Relaxed structures: In0.375Al0.625As/Al0.375Ga0.625As0.6875Sb0.3125 on InP(001)

Each layer is strained to the substrate's lattice, and an alloy is one quasirandom cell.

A superlattice of the two layers (Al24As39Ga15In9Sb9), relaxed in r2SCAN:
96
Lattice="8.3226 0 0 0 8.3226 0 0 0 34.44" pbc="T T T"
Al 8.294 4.216 0.625
Al 4.185 4.292 0.726
In 8.32 8.269 0.711
Al 4.163 8.192 0.78
As 2.055 4.291 2.006
As 6.264 4.292 2.055
As 2.172 8.201 2.187
As 6.15 8.201 2.196
In 2.115 2.135 3.529
In 6.207 2.124 3.548
Al 2.087 6.193 3.584
Al 6.234 6.203 3.604
As 0.004 6.229 4.916
As 0.005 2.081 5.038
As 4.156 6.115 4.984
As 4.156 2.187 5.145
Al 4.16 4.188 6.529
In 0.003 8.287 6.542
In 4.159 8.279 6.52
In 0 4.186 6.553
As 2.196 4.17 8.003
As 6.126 4.17 8.003
As 2.087 8.319 8.118
As 6.236 8.318 8.118
Al 2.115 2.117 9.398
Al 6.207 2.119 9.402
Al 2.116 6.211 9.385
Al 6.207 6.209 9.39
As 0.004 6.118 10.65
As 0.003 2.203 10.704
As 4.157 2.089 10.822
As 4.157 6.237 10.777
In 0.001 8.294 12.112
Al 4.16 8.299 12.147
Al 0.011 4.193 12.16
Al 4.151 4.188 12.168
As 2.083 4.251 13.545
As 6.24 4.259 13.492
As 2.176 8.232 13.575
As 6.146 8.235 13.567
In 2.098 2.075 15.042
In 6.231 2.107 14.993
Al 2.11 6.248 15.007
Al 6.213 6.228 14.969
As 8.302 6.276 16.31
As 4.183 6.246 16.411
As 4.188 2.076 16.599
As 8.303 2.074 16.562
Ga 8.317 4.253 17.744
Ga 4.171 4.206 17.84
Al 8.223 8.26 17.816
Ga 4.254 8.283 17.9
Sb 2.046 4.203 19.342
Sb 6.282 4.193 19.35
Sb 2.053 8.278 19.335
As 6.279 8.268 19.342
Al 6.358 1.966 20.767
Al 1.949 2.074 20.862
Ga 6.263 6.316 20.878
Ga 2.07 6.246 20.954
Sb 4.176 2.075 22.25
As 8.291 2.062 22.309
As 4.179 6.265 22.259
As 8.311 6.257 22.315
Al 8.308 4.17 23.667
Ga 4.179 4.27 23.686
Al 4.164 8.219 23.722
Al 0 8.313 23.686
As 2.092 4.19 25.043
As 6.235 4.193 25.043
As 2.084 8.291 25.038
As 6.242 8.29 25.039
Ga 6.166 2.081 26.349
Ga 2.17 2.064 26.372
Ga 6.244 6.242 26.443
Ga 2.078 6.257 26.458
As 4.184 2.055 27.799
Sb 8.314 2.074 27.836
As 4.176 6.262 27.819
As 8.307 6.266 27.809
Ga 4.167 4.154 29.129
Ga 0 4.288 29.223
Ga 4.238 8.321 29.249
Al 8.216 8.199 29.31
Sb 2.106 4.179 30.731
Sb 6.22 4.169 30.727
Sb 2.08 8.302 30.765
As 6.23 8.286 30.759
Al 6.32 1.976 32.199
Ga 6.196 6.301 32.246
Al 1.981 2.09 32.309
Ga 2.128 6.231 32.332
As 8.303 6.173 33.581
As 8.282 2.149 33.688
As 4.183 6.264 33.712
Sb 4.182 2.06 33.756
